Relaxed point defects in Cs2ZnO2 (I4/mmm)

Each is one defect in a periodic cell, named by the atoms that it adds and removes. Nearby atoms may have rearranged, and its site needn't be the most stable one. Unless it was free, the lattice is the bulk crystal's, which may come from another functional.

One O vacancy (Cs20O19Zn10, charge +2), relaxed in r2SCAN:
49
Lattice="-8.8139 4.407 0 -6.6104 -6.6104 -6.9071 -2.2035 -11.0174 6.9071" pbc="T T T"
Zn -6.6 -6.594 -6.848
O -10.932 -6.593 -5.153
O -11.101 -2.213 -5.147
Cs -8.932 -8.925 -4.667
Cs -8.939 -4.265 -4.656
Cs -13.095 -4.539 -4.648
Cs -11.044 -11.059 -2.183
Cs -6.62 -11.029 -2.211
Cs -10.999 -6.636 -2.176
Cs -6.608 -6.616 -2.182
Cs -11.028 -2.173 -2.165
Cs -6.603 -2.19 -2.208
Cs -2.205 -2.208 -2.213
O -8.823 -13.226 -1.758
O -13.196 -8.799 -1.751
O -8.786 -8.791 -1.767
O -4.452 -4.453 -1.751
O -13.248 -4.376 -1.764
O -8.786 -4.442 -1.773
O -8.816 0.008 -1.753
Zn -8.815 -13.283 -0.012
Zn -13.293 -13.202 0.008
Zn -13.205 -8.808 -0.005
Zn -8.809 -8.822 -0.019
Zn -13.227 -4.408 -0.016
Zn -8.806 -4.406 -0.025
Zn -4.429 -4.418 -0.004
Zn -4.334 -0.014 0.002
Zn -8.812 0.059 -0.007
O -8.81 -13.348 1.735
O -13.23 -8.843 1.745
O -8.82 -8.835 1.727
O -4.403 -8.824 1.73
O -8.814 -4.387 1.721
O -4.399 -4.376 1.745
O -8.805 0.127 1.74
Cs -10.988 -11.019 2.208
Cs -6.606 -11.013 2.199
Cs -15.313 -10.918 2.237
Cs -11.006 -6.604 2.191
Cs -6.623 -6.607 2.222
Cs -11.01 -2.21 2.2
Cs -6.623 -2.195 2.207
Cs -8.769 -8.855 4.654
Cs -4.444 -8.772 4.652
Cs -8.789 -4.369 4.652
O -6.565 -11.04 5.164
O -11.02 -6.611 5.203
O -6.653 -6.589 5.169

One Zn vacancy (Cs20O20Zn9, charge -2), loosely relaxed in r2SCAN:
49
Lattice="-8.8139 4.407 0 -6.6104 -6.6104 -6.9071 -2.2035 -11.0174 6.9071" pbc="T T T"
O -11.008 -6.642 -5.186
O -11.008 -2.16 -5.14
Cs -8.615 -8.632 -4.723
Cs -8.628 -4.58 -4.74
Cs -4.556 -4.528 -4.669
Cs -13.392 -4.198 -4.74
O -6.607 -6.606 -4.399
Cs -15.4 -6.603 -2.269
Cs -10.984 -6.582 -2.319
Cs -11.049 -2.203 -2.278
Cs -11.042 -11.011 -2.237
Cs -6.573 -2.22 -2.247
O -13.199 -8.748 -1.798
Cs -6.628 -6.588 -1.794
O -8.79 -0.067 -1.752
O -8.802 -13.171 -1.743
O -8.876 -8.929 -1.746
O -13.146 -4.51 -1.745
O -8.896 -4.296 -1.748
O -4.336 -4.33 -1.696
Zn -13.276 -8.845 -0.053
Zn -13.189 -13.212 0.021
Zn -8.819 -13.153 0.004
Zn -8.799 -8.935 0
Zn -13.219 -4.409 -0.001
Zn -8.829 -4.287 -0.001
Zn -8.807 -0.07 -0.005
Zn -4.439 -0.011 -0.024
Zn -4.35 -4.376 0.05
O -13.291 -8.893 1.694
O -8.729 -8.925 1.746
O -4.48 -8.712 1.742
O -8.75 -4.293 1.744
O -8.824 -0.052 1.741
O -8.836 -13.153 1.751
Cs -10.998 -6.634 1.78
O -4.427 -4.474 1.795
Cs -11.053 -11.003 2.244
Cs -6.585 -2.211 2.235
Cs -6.574 -11.021 2.274
Cs -6.643 -6.639 2.319
Cs -2.226 -6.62 2.267
O -11.019 -6.617 4.398
Cs -4.234 -9.02 4.74
Cs -13.074 -8.696 4.668
Cs -8.994 -8.644 4.738
Cs -9.009 -4.588 4.722
O -6.618 -11.062 5.137
O -6.621 -6.581 5.183

One interstitial O atom (Cs20O21Zn10, charge -2), loosely relaxed in r2SCAN:
51
Lattice="-8.8139 4.407 0 -6.6104 -6.6104 -6.9071 -2.2035 -11.0174 6.9071" pbc="T T T"
O -10.913 -6.535 -5.168
O -6.612 -6.523 -5.159
O -10.986 -2.12 -5.174
Cs -8.79 -8.929 -4.777
Cs -13.207 -4.379 -4.707
Cs -8.823 -4.324 -4.626
Cs -11.05 -10.981 -2.293
Cs -15.397 -6.595 -2.275
Cs -11.006 -6.647 -2.29
Cs -6.615 -6.586 -2.197
Cs -2.202 -2.345 -2.118
Cs -6.611 -2.187 -2.101
Cs -11.039 -2.03 -2.129
O -13.246 -8.813 -1.782
O -13.206 -4.447 -1.756
O -8.907 -4.435 -1.754
O -4.696 -4.43 -1.79
O -8.52 0.065 -1.781
O -8.807 -13.186 -1.749
O -8.858 -8.851 -1.73
Zn -8.821 -17.549 0.001
Zn -8.812 -13.167 -0.001
Zn -13.202 -13.137 -0.013
Zn -8.838 -8.862 0.017
Zn -13.238 -8.82 -0.033
Zn -13.21 -4.444 -0.009
Zn -8.92 -4.431 -0.007
Zn -4.176 -4.405 -0.005
O -2.204 -4.364 0.003
Zn -9.046 0.057 0.001
Zn -4.3 0.063 -0.009
O -8.808 -13.175 1.749
O -4.431 -8.873 1.74
O -13.231 -8.806 1.715
O -8.941 -4.448 1.74
O -8.836 -8.854 1.765
O -4.714 -4.44 1.773
O -8.516 0.074 1.783
Cs -2.213 -6.419 2.105
Cs -6.608 -2.177 2.083
Cs -6.626 -6.566 2.163
Cs -6.639 -15.389 2.271
Cs -10.994 -11.01 2.276
Cs -6.597 -11.041 2.275
Cs -11.058 -6.66 2.269
Cs -4.376 -8.724 4.626
Cs -8.835 -4.346 4.613
Cs -8.808 -8.821 4.738
O -6.592 -6.538 5.145
O -6.499 -10.94 5.151
O -11.006 -6.515 5.159

One interstitial Cs atom (Cs21O20Zn10, charge +1), loosely relaxed in r2SCAN:
51
Lattice="-8.8139 4.407 0 -6.6104 -6.6104 -6.9071 -2.2035 -11.0174 6.9071" pbc="T T T"
O -6.424 -6.366 -5.301
O -11.132 -6.393 -5.202
Cs -8.731 -7.95 -5.054
O -11.055 -2.16 -5.047
Cs -8.773 -4.162 -4.712
Cs -13.269 -4.346 -4.643
Cs -8.929 -10.876 -3.588
Cs -6.447 -6.555 -2.263
Cs -10.907 -6.532 -2.244
Cs -6.586 -2.179 -2.218
Cs -2.218 -2.215 -2.12
Cs -10.988 -2.126 -2.145
Cs -14.832 -6.648 -1.983
O -8.831 -13.253 -1.934
O -8.668 -8.6 -1.938
Cs -11.65 -11.32 -1.771
O -8.678 -4.443 -1.834
O -13.066 -4.334 -1.713
O -13.165 -8.91 -1.575
O -4.377 -4.357 -1.623
O -8.803 -0.011 -1.614
Zn -8.795 -13.197 -0.179
Zn -8.779 -8.807 -0.199
Zn -17.462 -13.035 -0.142
Zn -8.613 -4.522 -0.09
Zn -13.21 -4.433 0.022
Zn -4.584 0.153 -0.044
Zn -13.472 -13.373 0.141
Zn -4.497 -4.454 0.119
Zn -8.767 -0.028 0.134
Zn -13.182 -8.869 0.174
O -8.882 -8.934 1.544
O -8.821 -13.161 1.57
O -8.638 -4.58 1.659
O -4.476 -8.982 1.758
O -13.184 -8.85 1.913
O -4.665 -4.536 1.86
O -8.717 -0.061 1.886
Cs -10.926 -2.885 1.973
Cs -6.693 -11.049 2.207
Cs -10.989 -6.77 2.166
Cs -6.671 -6.79 2.237
Cs -6.6 -15.32 2.304
Cs -10.987 -11.05 2.299
Cs -6.549 -2.24 2.261
Cs -8.94 -8.882 4.602
Cs -8.839 -4.425 4.637
Cs -4.499 -8.883 4.682
O -11.008 -6.521 5.031
O -6.717 -10.997 5.126
O -6.946 -6.823 5.301

One interstitial Zn atom (Cs20O20Zn11, charge +2), relaxed in r2SCAN:
51
Lattice="-8.8139 4.407 0 -6.6104 -6.6104 -6.9071 -2.2035 -11.0174 6.9071" pbc="T T T"
O -11.241 -6.478 -5.158
O -6.429 -6.369 -5.235
O -11.039 -2.094 -5.123
Cs -8.754 -8.14 -4.892
Cs -8.679 -4.163 -4.773
Cs -13.218 -4.26 -4.639
Zn -8.83 -10.979 -3.495
O -8.782 -12.599 -2.315
O -8.879 -9.401 -2.3
Cs -10.907 -6.513 -2.224
Cs -6.327 -6.428 -2.171
Cs -10.906 -2.101 -2.179
Cs -11.613 -11.29 -2.077
Cs -2.225 -2.21 -2.146
Cs -14.873 -6.552 -2.019
Cs -6.607 -2.169 -1.967
O -8.666 -4.485 -1.801
O -13.186 -8.873 -1.667
O -12.987 -4.252 -1.707
O -4.349 -4.333 -1.253
O -8.796 -0.042 -1.196
Zn -8.8 -12.842 -0.556
Zn -8.911 -9.231 -0.534
Zn -17.53 -13.046 -0.077
Zn -8.591 -4.509 -0.052
Zn -13.188 -4.425 0.02
Zn -4.564 0.102 0
Zn -13.417 -13.316 0.055
Zn -13.174 -8.873 0.083
Zn -4.023 -4.373 0.46
Zn -9.146 0.011 0.51
O -8.841 -13.141 1.16
O -8.924 -8.972 1.192
O -4.54 -9.017 1.749
O -8.514 -4.513 1.699
O -13.162 -8.872 1.831
Cs -10.96 -2.797 1.998
Cs -6.623 -15.235 2.208
Cs -10.976 -11.067 2.198
Cs -6.72 -11.117 2.19
Cs -6.863 -7.001 2.161
Cs -10.999 -6.777 2.152
O -3.806 -4.366 2.22
Cs -6.494 -2.245 2.286
O -9.418 0.035 2.259
Cs -8.853 -4.459 4.641
Cs -4.547 -8.905 4.669
Cs -9.05 -8.965 4.781
O -11.059 -6.531 5.088
O -6.686 -11.007 5.16
O -6.963 -6.859 5.222

Zn in place of one Cs atom (Cs19O20Zn11, charge +1), loosely relaxed in r2SCAN:
50
Lattice="-8.8139 4.407 0 -6.6104 -6.6104 -6.9071 -2.2035 -11.0174 6.9071" pbc="T T T"
Zn -6.79 -6.536 -6.241
O -10.953 -6.676 -5.219
O -11.182 -2.107 -5.134
Cs -8.95 -9.035 -4.823
Cs -9.036 -4.178 -4.745
Cs -13.294 -4.363 -4.558
O -6.742 -6.602 -4.464
Zn -7.556 -6.614 -2.761
Cs -11.124 -6.832 -2.373
Cs -15.385 -6.612 -2.259
Cs -6.595 -2.2 -2.255
Cs -11.143 -11.153 -2.225
Cs -11.171 -2.057 -2.181
O -8.177 -8.264 -2.033
O -8.271 -5.024 -2.008
O -8.79 -13.139 -1.822
O -13.304 -8.96 -1.805
O -8.768 -0.005 -1.818
O -12.84 -4.614 -1.719
O -4.174 -4.104 -1.689
Zn -8.506 -8.47 -0.296
Zn -8.567 -4.805 -0.269
Zn -8.834 -13.194 -0.071
Zn -13.286 -8.848 -0.054
Zn -8.781 0.001 -0.067
Zn -4.45 0.019 -0.057
Zn -13.354 -13.161 0.023
Zn -13.098 -4.493 0.005
Zn -4.441 -4.357 0.018
O -8.849 -8.733 1.388
O -8.858 -4.523 1.425
O -8.904 -13.235 1.678
O -13.231 -8.721 1.691
O -8.828 -0.003 1.685
O -4.423 -8.854 1.753
O -4.547 -4.518 1.762
Cs -11.004 -10.933 2.148
Cs -11.008 -6.645 2.113
Cs -10.989 -2.29 2.141
Cs -6.745 -2.316 2.121
Cs -6.66 -10.978 2.151
Cs -6.547 -6.713 2.21
Cs -6.665 -15.322 2.321
Cs -4.311 -13.056 4.69
Cs -8.861 -8.76 4.688
Cs -4.403 -8.849 4.72
Cs -8.943 -4.498 4.704
O -6.738 -10.898 5.101
O -6.68 -6.602 5.181
O -11.138 -6.482 5.837
